Relaxed point defects in CN (Pbca)

Each is one defect in a periodic cell, named by the atoms that it adds and removes. Nearby atoms may have rearranged, and its site needn't be the most stable one. Unless it was free, the lattice is the bulk crystal's, which may come from another functional.

B in place of one C atom (BC31N32, charge -1), loosely relaxed in r2SCAN+rVV10:
64
Lattice="-6.039 6.9763 6.0658 -6.039 6.9763 -6.0658 -6.039 -6.9763 6.0658" pbc="T T T"
N -7.613 4.408 -3.447
N -7.568 7.972 -3.422
C -8.515 7.345 -3.182
C -6.644 3.848 -3.139
N -7.639 2.462 -0.516
N -7.552 6.056 -0.511
C -6.582 6.622 -0.213
C -8.688 2.807 -0.144
C -5.548 0.387 0.205
C -9.816 3.493 0.235
C -3.597 3.847 0.194
C -11.488 7.256 0.178
C -9.611 10.768 0.221
B -11.335 0.45 0.275
N -4.594 0.968 0.524
N -10.646 4.267 0.497
N -4.553 4.403 0.547
N -10.525 7.817 0.505
N -10.587 11.288 0.579
N -10.295 1.044 0.681
N -7.556 -2.573 2.519
N -7.587 0.928 2.464
N -13.557 4.393 2.47
N -7.594 4.403 2.512
N -13.553 7.886 2.546
N -7.497 7.875 2.525
C -8.643 0.452 2.583
C -6.594 -3.151 2.82
C -12.597 3.83 2.803
C -6.646 3.816 2.836
C -14.512 7.315 2.866
C -8.428 7.295 2.906
C -9.768 -0.227 2.981
C -3.597 -0.347 3.199
C -5.527 3.132 3.225
C -11.477 3.182 3.243
C -9.552 6.628 3.309
C -11.548 10.146 3.276
N -10.615 -0.856 3.471
N -4.557 -0.933 3.487
N -4.572 2.563 3.559
N -10.53 6.082 3.614
N -10.586 9.561 3.561
N -10.53 2.653 3.657
N -7.554 -4.308 5.444
N -7.572 -0.901 5.543
N -13.592 6.008 5.54
N -13.551 2.587 5.559
N -7.472 2.624 5.605
N -7.487 6.134 5.589
C -8.512 -3.777 5.83
C -6.592 -0.364 5.86
C -14.512 3.151 5.886
C -8.411 3.242 5.897
C -12.681 6.643 5.881
C -6.524 6.702 5.916
C -11.49 0.326 6.211
C -9.538 3.931 6.251
N -10.535 0.907 6.528
N -10.514 4.476 6.564
C -11.499 3.135 9.211
C -9.597 -0.362 9.273
N -10.547 -0.978 9.526
N -10.528 2.548 9.46

B in place of one C atom (BC31N32, charge +1), loosely relaxed in r2SCAN+rVV10:
64
Lattice="-6.039 6.9763 6.0658 -6.039 6.9763 -6.0658 -6.039 -6.9763 6.0658" pbc="T T T"
N -7.394 7.413 -4.233
N -7.399 4.283 -3.643
C -8.184 7.015 -3.49
C -9.2 6.575 -2.699
N -7.25 6.003 -0.724
N -10.663 0.712 -0.497
N -7.326 2.584 -0.527
C -8.733 10.027 -0.388
C -8.254 3.182 -0.164
C -6.424 6.66 -0.239
C -9.759 10.876 -0.073
C -5.267 0.174 0.137
N -4.201 4.616 0.07
N -10.638 11.603 0.156
C -9.362 3.846 0.287
C -11.726 7.314 0.292
B -0.744 0.743 0.406
N -4.329 0.781 0.456
N -11.37 0.97 0.483
N -10.322 4.371 0.678
N -10.988 8.119 0.687
N -7.557 0.951 2.297
N -7.138 4.5 2.294
N -13.632 4.305 2.403
N -7.637 7.978 2.361
C -6.791 -3.003 2.644
C -8.518 0.394 2.64
C -6.245 3.816 2.587
C -8.573 7.351 2.648
C -12.496 10.682 2.781
C -5.158 3.039 2.874
C -12.665 3.848 2.859
N -14.212 7.626 2.888
C -9.645 -0.274 3.034
C -9.671 6.626 3.024
N -4.201 2.406 3.059
C -5.644 -3.485 3.207
C -11.372 10.046 3.231
C -11.563 3.199 3.343
N -10.602 -0.851 3.354
N -10.61 6.031 3.359
N -10.411 9.535 3.636
N -4.678 -3.868 3.727
N -10.661 2.568 3.716
C -15.025 7.532 3.724
N -4.103 -0.744 3.956
C -15.919 7.43 4.728
N -7.674 5.642 4.952
N -7.659 2.224 5.337
N -7.164 -1.489 5.426
N -13.911 2.333 5.37
N -13.329 5.79 5.534
C -7.319 6.559 5.568
C -8.484 2.915 5.774
C -12.401 6.42 5.835
C -6.514 -0.633 5.864
N -7.613 -4.922 6.127
C -8.375 -4.057 6.078
C -9.35 -3.106 6.084
C -9.463 3.724 6.285
C -11.474 0.443 6.384
N -10.295 4.407 6.722
N -10.621 1.082 6.847
N -13.817 4.402 8.271

One interstitial H atom (C32HN32, charge -1), loosely relaxed in r2SCAN+rVV10:
65
Lattice="-6.039 6.9763 6.0658 -6.039 6.9763 -6.0658 -6.039 -6.9763 6.0658" pbc="T T T"
H -6.157 6.22 -4.068
N -7.634 4.386 -3.49
N -7.75 8.138 -3.46
C -8.644 7.463 -3.153
C -6.589 4.029 -3.122
C -5.403 3.487 -2.712
N -4.442 2.925 -2.377
N -7.172 6.044 -0.767
C -6.161 6.579 -0.56
N -7.589 2.486 -0.539
C -8.555 3.046 -0.22
C -11.595 7.259 0.115
C -9.681 3.719 0.158
C -9.661 10.573 0.171
C -5.58 0.351 0.283
C -3.522 3.818 0.277
N -10.588 7.749 0.423
N -10.634 4.298 0.484
N -10.673 11.009 0.535
N -4.636 0.941 0.617
N -4.482 4.331 0.682
C -11.799 -0.311 1.064
N -10.618 0.172 1.08
N -7.486 7.935 2.243
N -7.537 -2.608 2.362
C -10.028 -0.071 2.436
N -7.645 4.402 2.4
C -8.712 0.549 2.517
N -13.581 4.556 2.493
N -13.549 7.985 2.598
N -7.631 0.953 2.673
C -8.424 7.411 2.685
C -6.716 3.815 2.774
C -12.618 4.015 2.85
C -14.519 7.408 2.871
C -5.608 3.141 3.21
C -9.551 6.81 3.176
C -3.651 -0.312 3.28
C -11.482 3.379 3.264
N -10.525 -0.724 3.377
N -4.543 -0.985 3.597
N -4.653 2.596 3.583
N -10.506 2.858 3.619
N -10.527 6.317 3.568
N -7.444 6.369 5.214
N -7.46 -4.303 5.526
N -13.526 2.576 5.451
N -7.692 -0.931 5.591
N -7.403 2.679 5.628
N -13.62 5.997 5.562
C -6.718 -0.348 5.841
C -14.523 3.05 5.81
C -8.429 -3.777 5.893
C -11.082 0.291 5.901
C -8.372 3.251 5.914
C -12.708 6.612 5.935
C -6.618 6.575 6.007
C -9.507 3.929 6.26
N -10.253 0.932 6.405
N -10.469 4.507 6.559
C -12.634 3.805 8.808
C -11.522 3.134 9.235
C -9.61 -0.271 9.257
N -10.558 -0.889 9.519
N -10.574 2.571 9.598

One interstitial H atom (C32HN32, atomic moments summing to 0.7 μB), loosely relaxed in r2SCAN+rVV10:
65
Lattice="-6.039 6.9763 6.0658 -6.039 6.9763 -6.0658 -6.039 -6.9763 6.0658" pbc="T T T"
H -6.192 6.157 -4.095
N -7.483 4.371 -3.465
N -7.712 8.06 -3.486
C -8.654 7.452 -3.181
C -6.566 3.751 -3.112
N -7.367 6.037 -0.694
N -7.615 2.523 -0.528
C -6.436 6.628 -0.327
C -8.562 3.123 -0.224
C -9.681 3.819 0.14
C -11.63 7.297 0.13
C -5.49 0.343 0.188
C -3.532 3.875 0.229
C -9.635 10.613 0.228
N -4.551 0.943 0.516
N -10.639 4.393 0.46
N -10.637 7.799 0.464
N -4.513 4.405 0.556
N -10.609 11.087 0.644
C -11.746 -0.309 1.13
N -10.567 0.2 1.153
N -7.547 7.953 2.214
N -7.578 -2.553 2.44
C -9.883 -0.05 2.383
N -7.565 4.459 2.411
C -8.593 0.577 2.468
N -7.539 1.054 2.537
N -13.575 4.562 2.52
N -13.577 7.956 2.574
C -8.457 7.381 2.654
C -6.636 -3.139 2.784
C -6.618 3.897 2.781
C -12.622 3.985 2.848
C -14.534 7.375 2.884
C -9.542 6.71 3.148
C -3.701 -0.27 3.247
C -5.509 3.222 3.211
C -11.504 3.29 3.216
N -10.279 -0.797 3.327
C -11.486 10.051 3.356
N -10.553 2.695 3.519
N -4.614 -0.919 3.557
N -4.569 2.649 3.579
N -10.479 6.154 3.552
N -10.509 9.521 3.692
N -7.305 6.527 5.185
N -13.55 2.571 5.43
N -7.731 -0.814 5.468
N -7.419 -4.234 5.602
N -7.452 2.69 5.559
N -13.587 6.016 5.573
C -6.75 -0.287 5.8
C -14.527 3.062 5.821
C -8.413 -3.722 5.918
C -8.426 3.241 5.872
C -12.638 6.61 5.879
C -6.521 6.669 6.029
C -11.376 0.354 6.152
C -9.558 3.907 6.25
N -10.441 0.954 6.49
N -10.512 4.483 6.577
C -11.56 3.15 9.243
C -9.611 -0.303 9.313
N -10.552 -0.914 9.612
N -10.603 2.581 9.573

O in place of one N atom (C32N31O, charge +1), loosely relaxed in r2SCAN+rVV10:
64
Lattice="-6.039 6.9763 6.0656 -6.039 6.9763 -6.0656 -6.039 -6.9763 6.0656" pbc="T T T"
C -6.378 7.284 -5.129
N -7.383 7.449 -4.034
N -7.467 4.475 -3.552
C -8.299 7.045 -3.444
C -6.563 3.82 -3.233
N -7.438 6.313 -0.876
N -7.417 2.562 -0.449
C -6.533 6.813 -0.348
C -8.365 3.153 -0.127
C -3.657 3.912 0.09
C -5.269 0.162 0.247
C -11.581 7.341 0.231
C -9.716 10.946 0.207
C -9.483 3.842 0.258
N -4.607 4.559 0.257
N -10.65 7.972 0.523
N -10.44 4.417 0.581
N -10.644 11.546 0.564
N -4.27 0.595 0.65
O -11.338 0.781 1.018
N -7.542 7.906 2.408
N -7.619 -2.624 2.505
N -7.432 0.867 2.479
N -7.312 4.398 2.457
N -13.634 4.537 2.497
N -13.666 8.026 2.534
C -6.35 3.814 2.748
C -8.486 7.309 2.728
C -8.394 0.319 2.832
C -6.667 -3.171 2.886
C -12.682 3.982 2.866
C -14.587 7.444 2.936
C -5.211 3.115 3.043
C -9.595 6.615 3.128
C -9.538 -0.324 3.219
N -4.236 2.515 3.244
C -11.514 10.061 3.219
C -5.542 -3.794 3.35
C -3.381 -0.356 3.266
C -11.592 3.263 3.278
N -10.528 -0.857 3.511
N -10.535 6.036 3.487
N -10.692 2.605 3.606
N -10.578 9.466 3.561
N -4.369 -0.745 3.741
N -4.577 -4.292 3.764
N -7.558 5.829 5.215
N -7.548 2.44 5.369
N -13.745 2.666 5.456
N -13.47 6.102 5.505
N -7.519 -1.044 5.585
C -8.474 3.001 5.791
C -14.665 3.262 5.842
N -7.687 -4.571 5.868
C -6.619 -0.393 5.925
C -12.478 6.585 5.867
C -8.599 -3.861 5.981
C -6.983 6.485 5.979
C -11.492 0.44 6.298
C -9.542 3.691 6.296
N -10.43 4.296 6.739
N -10.564 0.956 6.77
C -9.636 -0.224 9.464
N -10.558 -0.815 9.851

O in place of one N atom (C32N31O, charge -1), loosely relaxed in r2SCAN+rVV10:
64
Lattice="-6.039 6.9763 6.0656 -6.039 6.9763 -6.0656 -6.039 -6.9763 6.0656" pbc="T T T"
N -7.545 7.896 -3.553
N -7.644 4.359 -3.45
C -8.503 7.307 -3.258
C -6.697 3.745 -3.178
N -7.732 2.352 -0.548
N -7.548 5.949 -0.495
C -8.71 2.859 -0.179
C -6.606 6.564 -0.203
C -9.651 10.75 0.097
C -5.4 0.389 0.249
C -9.815 3.555 0.229
C -3.582 3.904 0.214
C -11.598 7.244 0.222
N -4.515 1.097 0.514
N -10.599 11.32 0.456
N -10.704 4.226 0.558
N -4.531 4.45 0.601
N -10.603 7.744 0.552
O -10.565 0.876 0.667
N -13.66 7.734 2.325
N -7.758 0.991 2.446
N -7.572 4.432 2.42
N -7.652 -2.563 2.483
N -13.644 4.348 2.505
N -7.545 7.921 2.466
C -8.737 0.403 2.661
C -6.644 3.813 2.742
C -6.673 -3.112 2.783
C -12.69 3.803 2.885
C -8.453 7.325 2.876
C -9.842 -0.321 3.019
C -5.534 3.118 3.135
C -14.478 7.343 3.072
C -3.596 -0.337 3.182
C -11.611 10.021 3.221
C -11.567 3.164 3.328
C -9.53 6.613 3.326
N -10.72 -0.966 3.423
N -4.563 -0.888 3.515
N -4.577 2.558 3.48
N -10.646 9.443 3.512
N -10.605 2.635 3.708
N -10.452 6.007 3.688
C -15.165 6.662 4.071
N -16.204 6.997 4.652
N -7.557 -4.255 5.425
N -7.663 -0.841 5.428
N -13.663 2.431 5.473
N -7.409 2.669 5.457
N -7.32 6.281 5.529
C -6.233 6.698 5.574
C -16.963 7.2 5.71
C -8.506 -3.721 5.828
C -6.707 -0.331 5.844
C -14.591 3.06 5.779
C -8.348 3.232 5.845
N -13.322 5.747 5.854
C -12.457 6.504 6.048
C -11.539 0.313 6.209
C -9.456 3.888 6.3
N -10.598 0.931 6.5
N -10.403 4.429 6.697
C -11.565 3.219 9.212
N -10.591 2.672 9.532

O in place of one N atom (C64N63O, atomic moments summing to 0.6 μB), loosely relaxed in r2SCAN+rVV10:
128
Lattice="12.078 -6.9763 0 12.078 6.9763 0 0 -6.9763 12.1313" pbc="T T T"
C 8.596 -3.216 0.19
C 14.479 -3.217 0.225
C 12.637 0.311 0.209
C 18.692 0.286 0.184
C 8.558 3.845 0.187
C 14.599 3.753 0.218
C 6.675 0.319 0.253
N 7.636 -2.647 0.512
N 19.658 -2.591 0.506
N 13.607 0.866 0.524
N 19.643 0.879 0.488
N 7.609 0.951 0.527
N 13.654 4.355 0.523
O 13.442 -6.135 0.626
N 13.551 -2.602 0.556
N 10.615 -6.06 2.513
N 4.523 -2.586 2.528
N 10.547 -2.597 2.542
N 16.584 -2.613 2.512
N 4.466 0.906 2.502
N 10.594 0.895 2.539
N 16.623 0.887 2.535
N 10.559 4.369 2.527
C 9.66 -6.652 2.81
C 5.486 -3.16 2.835
C 17.551 -3.174 2.828
C 3.504 0.335 2.811
C 11.522 3.803 2.845
C 11.504 -3.171 2.864
C 9.634 0.323 2.858
C 15.662 0.318 2.853
C 14.466 -7.334 3.194
C 6.613 -3.839 3.204
C 12.632 -3.84 3.249
C 18.682 -3.846 3.202
C 8.503 -0.352 3.226
C 14.534 -0.356 3.231
C 20.613 -0.362 3.176
C 12.649 3.126 3.219
N 13.532 -7.933 3.537
N 7.574 -4.411 3.52
N 19.642 -4.418 3.517
N 7.536 -0.918 3.53
N 13.571 -0.923 3.549
N 19.653 -0.934 3.493
N 13.608 2.55 3.534
N 13.598 -4.39 3.586
N 10.569 -7.893 5.547
N 4.554 -4.402 5.511
N 16.614 -0.951 5.508
N 4.51 -0.903 5.537
N 10.57 2.564 5.542
N 10.566 -4.416 5.565
N 16.642 -4.413 5.565
N 10.584 -0.929 5.554
C 3.594 -3.836 5.836
C 17.57 -0.376 5.831
C 11.527 -7.321 5.872
C 9.601 -3.848 5.877
C 15.688 -3.835 5.891
C 21.684 -3.847 5.859
C 5.474 -0.343 5.861
C 11.534 -0.349 5.884
C 6.615 -6.672 6.215
C 18.686 -6.656 6.243
C 2.467 -3.162 6.22
C 20.552 -3.18 6.237
C 12.649 -6.643 6.261
C 8.475 -3.17 6.254
C 14.573 -3.148 6.285
C 12.649 0.336 6.282
N 13.588 -9.569 6.549
N 7.572 -6.102 6.544
N 13.601 -6.069 6.598
N 19.651 -6.098 6.568
N 7.519 -2.598 6.582
N 13.625 -2.571 6.625
N 19.587 -2.621 6.564
N 13.597 0.915 6.623
N 4.49 -6.196 8.392
N 10.483 -9.504 8.571
N 16.659 -6.084 8.615
N 10.569 -6.043 8.628
N 4.468 -2.606 8.6
N 10.6 -2.564 8.589
N 10.595 0.944 8.623
N 16.534 -2.573 8.7
C 11.467 -10.042 8.876
C 9.603 -6.616 8.926
C 15.692 -6.645 8.933
C 5.431 -3.172 8.916
C 11.547 -3.16 8.903
C 9.636 0.365 8.93
C 17.515 -3.133 8.974
C 3.601 -6.511 9.09
C 12.624 -10.671 9.241
C 8.47 -7.291 9.289
C 14.553 -7.301 9.312
C 20.594 -7.308 9.294
C 6.561 -3.844 9.293
C 12.68 -3.828 9.29
C 18.663 -3.8 9.306
N 13.609 -11.196 9.561
N 7.505 -7.857 9.602
N 19.643 -7.904 9.592
N 13.58 -7.846 9.635
N 7.522 -4.411 9.616
N 13.648 -4.376 9.626
N 19.635 -4.368 9.59
C 2.725 -6.966 10.006
N 1.745 -6.937 10.689
N 10.701 -11.396 11.6
N 16.625 -7.982 11.637
N 10.534 -7.88 11.634
N 4.403 -4.555 11.582
N 16.657 -4.508 11.637
N 10.653 -4.362 11.618
N 10.681 -0.893 11.623
C 11.732 -0.403 11.679
N 4.638 -8.039 11.804
C 0.958 -6.769 11.783
C 9.73 -10.851 11.934
C 15.564 -10.919 11.948
C 9.695 -3.791 11.941
C 17.575 -7.393 11.952
C 11.501 -7.325 11.96
C 15.709 -3.926 11.971
C 5.575 -7.403 12.065

O in place of one N atom (C32N31O, charge +1), loosely relaxed in HSE06:
64
Lattice="-6.039 6.9763 6.0656 -6.039 6.9763 -6.0656 -6.039 -6.9763 6.0656" pbc="T T T"
C -6.384 7.313 -5.126
N -7.397 7.42 -4.049
N -7.457 4.458 -3.554
C -8.313 7.048 -3.456
C -6.557 3.811 -3.236
N -7.445 6.311 -0.856
N -7.424 2.557 -0.446
C -6.542 6.81 -0.339
C -8.365 3.144 -0.126
C -3.656 3.919 0.084
C -5.279 0.171 0.238
C -11.578 7.349 0.233
C -9.713 10.952 0.206
C -9.487 3.836 0.26
N -4.601 4.558 0.256
N -10.655 7.979 0.521
N -4.286 0.608 0.631
N -10.438 4.41 0.579
N -10.634 11.553 0.557
O -11.355 0.811 1.024
N -7.545 7.905 2.412
N -7.61 -2.624 2.513
N -7.432 0.871 2.484
N -7.313 4.395 2.461
N -13.627 4.526 2.502
N -13.669 8.015 2.54
C -6.358 3.815 2.75
C -8.483 7.311 2.729
C -8.388 0.325 2.831
C -6.666 -3.171 2.891
C -12.681 3.974 2.868
C -14.587 7.437 2.935
C -5.214 3.112 3.046
C -9.595 6.611 3.13
C -9.537 -0.322 3.217
N -4.244 2.517 3.246
C -11.504 10.05 3.222
C -3.396 -0.355 3.264
C -11.586 3.254 3.282
C -5.542 -3.803 3.365
N -10.52 -0.853 3.507
N -10.529 6.034 3.486
N -10.691 2.6 3.606
N -10.572 9.46 3.56
N -4.375 -0.752 3.733
N -4.587 -4.304 3.776
N -7.518 5.849 5.207
N -7.548 2.445 5.375
N -13.749 2.664 5.46
N -13.481 6.107 5.511
N -7.511 -1.04 5.586
C -8.469 3.003 5.793
C -14.661 3.259 5.839
N -7.684 -4.558 5.852
C -6.616 -0.394 5.925
C -12.494 6.591 5.863
C -8.593 -3.857 5.969
C -6.954 6.501 5.971
C -11.492 0.438 6.307
C -9.543 3.694 6.3
N -10.427 4.294 6.738
N -10.567 0.951 6.769
C -9.641 -0.232 9.464
N -10.559 -0.818 9.846

O in place of one N atom (C32N31O, atomic moments summing to 0.6 μB), loosely relaxed in HSE06:
64
Lattice="-6.039 6.9763 6.0656 -6.039 6.9763 -6.0656 -6.039 -6.9763 6.0656" pbc="T T T"
N -7.514 7.883 -3.561
N -7.595 4.365 -3.515
C -8.46 7.299 -3.252
C -6.638 3.799 -3.205
N -7.728 2.413 -0.56
N -7.504 5.929 -0.469
C -8.631 3.036 -0.202
C -6.574 6.54 -0.165
C -5.438 0.35 0.229
C -9.72 3.76 0.215
C -3.504 3.86 0.23
C -11.531 7.27 0.161
C -9.624 10.677 0.175
N -4.536 1.011 0.513
N -10.575 7.804 0.521
N -10.554 11.295 0.466
O -10.746 0.826 0.62
N -10.648 4.353 0.56
N -4.438 4.424 0.606
N -13.646 7.702 2.287
N -7.633 -2.53 2.448
N -7.559 4.392 2.444
N -7.697 0.952 2.454
N -7.556 7.888 2.504
N -13.662 4.37 2.622
C -6.667 -3.073 2.766
C -8.632 0.362 2.783
C -6.628 3.791 2.768
C -8.499 7.316 2.842
C -12.702 3.803 2.919
C -14.512 7.404 3.007
C -9.736 -0.354 3.179
C -3.556 -0.35 3.193
C -5.505 3.111 3.169
C -9.616 6.626 3.248
C -11.55 10.087 3.235
C -11.562 3.133 3.29
N -10.655 -0.964 3.516
N -4.521 -0.896 3.514
N -4.545 2.575 3.519
N -10.608 9.498 3.546
N -10.602 2.583 3.617
N -10.553 6.049 3.594
C -15.393 6.965 3.93
N -16.351 6.983 4.628
N -7.578 -0.887 5.426
N -7.496 -4.36 5.487
N -7.492 2.614 5.493
N -7.423 6.104 5.5
N -13.609 2.397 5.561
C -6.371 6.571 5.576
N -13.468 5.898 5.683
C -17.144 7.175 5.701
C -6.626 -0.35 5.794
C -8.431 3.185 5.843
C -8.432 -3.795 5.857
C -14.55 2.982 5.879
C -12.553 6.544 5.96
C -11.509 0.289 6.28
C -9.547 3.869 6.257
N -10.581 0.896 6.599
N -10.486 4.439 6.609
C -11.559 3.254 9.216
N -10.599 2.711 9.549

O in place of one N atom (C32N31O, charge -1), loosely relaxed in HSE06:
64
Lattice="-6.039 6.9763 6.0656 -6.039 6.9763 -6.0656 -6.039 -6.9763 6.0656" pbc="T T T"
N -7.534 7.88 -3.548
N -7.639 4.355 -3.447
C -8.485 7.298 -3.251
C -6.699 3.744 -3.178
N -7.697 2.392 -0.51
N -7.547 5.947 -0.477
C -8.67 2.91 -0.169
C -6.61 6.559 -0.193
C -9.661 10.749 0.116
C -9.784 3.613 0.22
C -3.567 3.918 0.212
C -11.603 7.252 0.233
C -5.376 0.401 0.262
N -4.5 1.112 0.503
N -10.677 4.274 0.533
N -10.611 11.299 0.474
N -4.509 4.472 0.58
N -10.619 7.753 0.569
O -10.62 0.836 0.659
N -13.785 7.718 2.284
N -7.549 4.445 2.434
N -7.674 -2.579 2.519
N -7.752 0.971 2.47
N -13.623 4.313 2.457
N -7.555 7.923 2.454
C -8.724 0.389 2.691
C -6.69 -3.115 2.795
C -12.672 3.786 2.847
C -6.619 3.844 2.757
C -8.46 7.331 2.853
C -14.581 7.291 3.021
C -9.833 -0.337 3.055
C -3.586 -0.341 3.194
C -5.505 3.146 3.151
C -11.608 10.016 3.222
C -11.544 3.155 3.307
C -9.544 6.617 3.302
N -10.711 -0.971 3.452
N -4.555 -0.876 3.522
N -4.559 2.58 3.488
N -10.647 9.448 3.511
N -10.59 2.631 3.689
N -10.463 6.018 3.658
C -15.243 6.582 4.048
N -16.256 7.023 4.64
N -7.654 -0.842 5.425
N -7.549 -4.271 5.451
N -13.672 2.434 5.493
N -7.392 2.644 5.459
N -7.361 6.261 5.488
C -6.294 6.705 5.549
C -17.006 7.203 5.683
C -8.489 -3.723 5.835
C -6.71 -0.331 5.846
C -14.591 3.062 5.796
C -8.323 3.207 5.842
N -13.272 5.718 5.92
C -12.433 6.494 6.082
C -11.541 0.318 6.213
C -9.43 3.878 6.295
N -10.61 0.94 6.494
N -10.365 4.432 6.68
C -11.559 3.233 9.201
N -10.573 2.713 9.501

S in place of one N atom (C32N31S, charge +1), loosely relaxed in r2SCAN+rVV10:
64
Lattice="-6.0392 6.9764 6.0656 -6.0392 6.9764 -6.0656 -6.0392 -6.9764 6.0656" pbc="T T T"
N -7.498 4.337 -3.698
N -7.498 7.751 -3.672
C -8.468 7.231 -3.297
N -7.565 6.224 -0.607
N -7.38 2.827 -0.478
C -8.297 3.474 -0.169
C -6.608 6.75 -0.214
C -11.68 0.155 0.102
C -5.494 0.322 0.15
C -3.58 3.779 0.201
C -9.427 4.143 0.21
C -11.509 7.411 0.182
C -9.565 10.868 0.172
N -4.43 0.715 0.407
S -10.454 0.927 0.451
N -4.53 4.387 0.48
N -10.434 4.618 0.546
N -10.59 8.062 0.467
N -10.512 11.474 0.463
N -7.481 -2.627 2.494
N -13.622 7.886 2.463
N -7.5 4.394 2.618
N -7.574 7.848 2.604
N -7.469 0.854 2.659
C -12.592 10.747 2.735
N -13.703 4.46 2.751
C -14.587 7.315 2.764
C -6.559 -3.188 2.926
C -12.731 3.833 2.857
C -6.535 3.813 2.9
C -8.556 7.284 2.864
C -8.373 0.235 3.049
N -10.637 2.415 3.01
C -11.59 3.08 2.979
C -3.561 -0.386 3.191
C -5.397 3.129 3.227
C -9.695 6.604 3.196
C -11.481 10.074 3.165
C -5.464 -3.849 3.415
C -9.488 -0.459 3.428
N -4.52 -0.936 3.549
N -4.425 2.553 3.496
N -10.652 6.016 3.493
N -10.535 9.515 3.544
N -10.476 -1.016 3.688
N -4.553 -4.409 3.873
N -7.731 2.52 5.465
N -7.725 5.88 5.526
N -13.515 2.645 5.554
N -7.531 -4.516 5.716
N -7.45 -1.021 5.652
N -13.876 6.491 5.686
C -8.692 3.082 5.797
C -6.752 6.443 5.834
C -6.545 -0.348 5.927
C -14.478 3.207 5.877
C -12.787 6.83 5.914
C -8.494 -3.91 5.954
C -9.819 3.76 6.171
C -11.522 0.406 6.294
N -10.779 4.34 6.477
N -10.566 0.948 6.667
C -9.678 -0.325 9.218
N -10.638 -0.861 9.596

S in place of one N atom (C32N31S, charge -1, atomic moments summing to 1.1 μB), loosely relaxed in r2SCAN+rVV10:
64
Lattice="-6.0392 6.9764 6.0656 -6.0392 6.9764 -6.0656 -6.0392 -6.9764 6.0656" pbc="T T T"
N -7.58 4.388 -3.46
N -7.495 7.949 -3.501
C -8.45 7.335 -3.253
C -6.605 3.825 -3.174
N -7.562 2.653 -0.468
N -7.568 6.126 -0.465
C -8.555 3.191 -0.18
C -6.592 6.682 -0.171
C -11.661 0.103 0.021
C -5.474 0.366 0.211
C -3.596 3.846 0.19
C -9.699 3.853 0.165
C -11.513 7.322 0.215
C -9.632 10.715 0.195
S -10.233 0.739 0.275
N -4.535 0.977 0.521
N -4.576 4.393 0.488
N -10.64 4.477 0.454
N -10.531 7.862 0.52
N -10.635 11.187 0.543
N -7.586 -2.621 2.547
N -7.607 4.326 2.522
N -13.594 4.44 2.546
N -7.526 0.85 2.584
N -7.452 7.829 2.641
N -13.618 7.89 2.673
C -6.609 -3.173 2.845
C -8.539 0.32 2.809
C -12.619 3.872 2.823
C -6.64 3.775 2.852
C -14.592 7.314 2.941
C -8.391 7.248 3.006
C -3.539 -0.338 3.148
C -9.69 -0.33 3.156
C -5.502 3.118 3.231
C -11.482 3.192 3.157
C -11.507 10.128 3.24
C -9.545 6.596 3.344
N -10.517 2.606 3.431
N -10.637 -0.901 3.524
N -4.503 -0.907 3.459
N -4.533 2.559 3.545
N -10.542 9.556 3.541
N -10.564 6.078 3.555
N -13.518 2.626 5.544
N -7.487 -4.269 5.562
N -7.598 -0.85 5.609
N -7.503 2.629 5.601
N -13.553 6.017 5.592
N -7.844 6.042 5.566
C -6.779 6.529 5.818
C -8.479 -3.759 5.888
C -6.624 -0.297 5.917
C -14.506 3.144 5.867
C -8.429 3.272 5.884
C -12.609 6.617 5.907
C -11.487 0.372 6.237
C -9.572 3.934 6.239
N -10.517 0.941 6.528
N -10.579 4.421 6.554
C -11.494 3.156 9.249
C -9.691 -0.372 9.264
N -10.658 -1.001 9.421
N -10.502 2.618 9.529
